Relaxed surfaces of VTe (P63/mmc)

Miller indices refer to the conventional cell with roughly a = 4.2 Å, c = 6.2 Å. A slab's termination, or an adsorbate's site, needn't be the most stable one. Unless it was free, the lattice is the bulk crystal's, which may come from another functional.

A (11-20) slab (12 Te and 12 V atoms), relaxed in r2SCAN:
24
Lattice="5.996 0 0 0 7.281 0 0 0 27.1711" pbc="T T F"
Te 4.349 3.113 7.147
V 4.489 1.18 8.897
Te 1.38 1.157 9.224
V 2.889 3.586 9.433
V 5.824 3.557 9.446
Te 4.381 5.893 9.454
Te 4.344 2.4 11.531
Te 1.365 4.826 11.487
V 2.854 7.248 11.465
V 5.873 7.26 11.455
Te 1.365 1.207 13.579
V 2.857 3.648 13.594
V 5.855 3.635 13.58
Te 4.363 6.076 13.595
Te 1.346 4.883 15.642
V 2.875 0.024 15.718
V 5.852 0.036 15.709
Te 4.363 2.457 15.686
Te 1.383 1.39 17.72
V 2.826 3.727 17.727
V 5.887 3.698 17.741
Te 4.378 6.126 17.95
V 1.491 6.103 18.276
Te 1.352 4.17 20.027

A (11-20) slab (12 Te and 12 V atoms), relaxed in r2SCAN:
24
Lattice="5.996 0 0 0 7.281 0 0 0 25.0692" pbc="T T F"
Te 4.497 2.295 7.161
Te 1.499 4.986 7.161
V 0 0 7.576
V 2.998 0 7.573
V 0 3.641 9.265
V 2.998 3.641 9.265
Te 1.5 1.257 9.488
Te 4.496 6.024 9.488
Te 4.497 2.425 11.429
Te 1.499 4.856 11.429
V 0 0 11.557
V 2.998 0 11.557
V 0 3.641 13.513
V 2.998 3.641 13.512
Te 1.499 1.215 13.64
Te 4.497 6.066 13.64
Te 4.496 2.383 15.581
Te 1.5 4.898 15.581
V 0 0 15.804
V 2.998 0 15.804
V 0 3.641 17.493
V 2.998 3.641 17.496
Te 1.499 1.346 17.908
Te 4.497 5.935 17.908

A (10-10) slab (8 Te and 8 V atoms), relaxed in r2SCAN:
16
Lattice="4.2037 0 0 0 5.996 0 0 0 27.9085" pbc="T T F"
Te 0 4.497 7.228
V 2.102 3.125 8.549
V 2.102 5.869 8.55
Te 0 1.5 9.67
Te 2.102 4.497 10.967
V 0 0.009 12.134
V 0 2.989 12.135
Te 2.102 1.499 13.345
Te 0 4.497 14.563
V 2.102 3.007 15.773
V 2.102 5.987 15.774
Te 0 1.499 16.941
Te 2.102 4.496 18.238
V 0 0.127 19.359
V 0 2.871 19.36
Te 2.102 1.499 20.681

A (10-12) slab (12 Te and 12 V atoms), relaxed in r2SCAN:
24
Lattice="4.2037 0 0 0 9.4321 0 0 0 26.9027" pbc="T T F"
Te 2.102 9.377 7.239
V 0 1.794 7.772
Te 2.102 3.806 7.89
V 2.102 6.673 7.871
Te 0 6.638 9.603
V 0 3.801 9.92
V 2.102 8.577 9.992
Te 0 0.99 10.408
Te 2.102 3.825 11.882
V 2.102 1.012 12.316
V 0 5.697 12.31
Te 2.102 7.601 12.667
Te 0 1.023 14.236
V 2.102 2.928 14.593
V 0 7.613 14.587
Te 0 4.8 15.02
Te 2.102 7.635 16.495
V 0 0.048 16.91
V 2.102 4.824 16.983
Te 2.102 1.986 17.299
V 0 1.952 19.032
Te 0 4.819 19.013
V 2.102 6.831 19.13
Te 0 8.68 19.664

A (21-30) slab (16 Te and 16 V atoms), relaxed in r2SCAN:
32
Lattice="5.996 0 0 0 11.1219 0 0 0 25.5679" pbc="T T F"
Te 1.585 8.431 7.648
Te 4.538 6.28 8.105
Te 1.623 1.89 8.851
V 5.981 4.122 8.874
V 3.202 4.087 9.03
V 1.444 10.401 9.31
Te 4.584 10.401 9.453
V 0.048 7.968 9.946
V 3.127 7.964 9.937
Te 1.55 5.652 10.553
Te 4.662 3.13 11.072
V 0.173 0.783 11.349
V 3.112 0.817 11.379
Te 1.623 9.499 11.919
Te 4.604 7.163 12.322
V 0.119 4.785 12.811
V 3.117 4.758 12.766
Te 1.606 2.38 13.255
Te 4.62 0.044 13.657
V 0.115 8.726 14.197
V 3.171 8.76 14.228
Te 1.663 6.413 14.506
Te 4.549 3.891 15.024
V 0.128 1.577 15.639
V 3.046 1.575 15.631
Te 1.586 10.263 16.124
V 4.441 10.263 16.265
V 0.203 5.457 16.548
V 2.982 5.419 16.703
Te 4.619 7.652 16.728
Te 1.538 3.262 17.471
Te 4.583 1.111 17.929
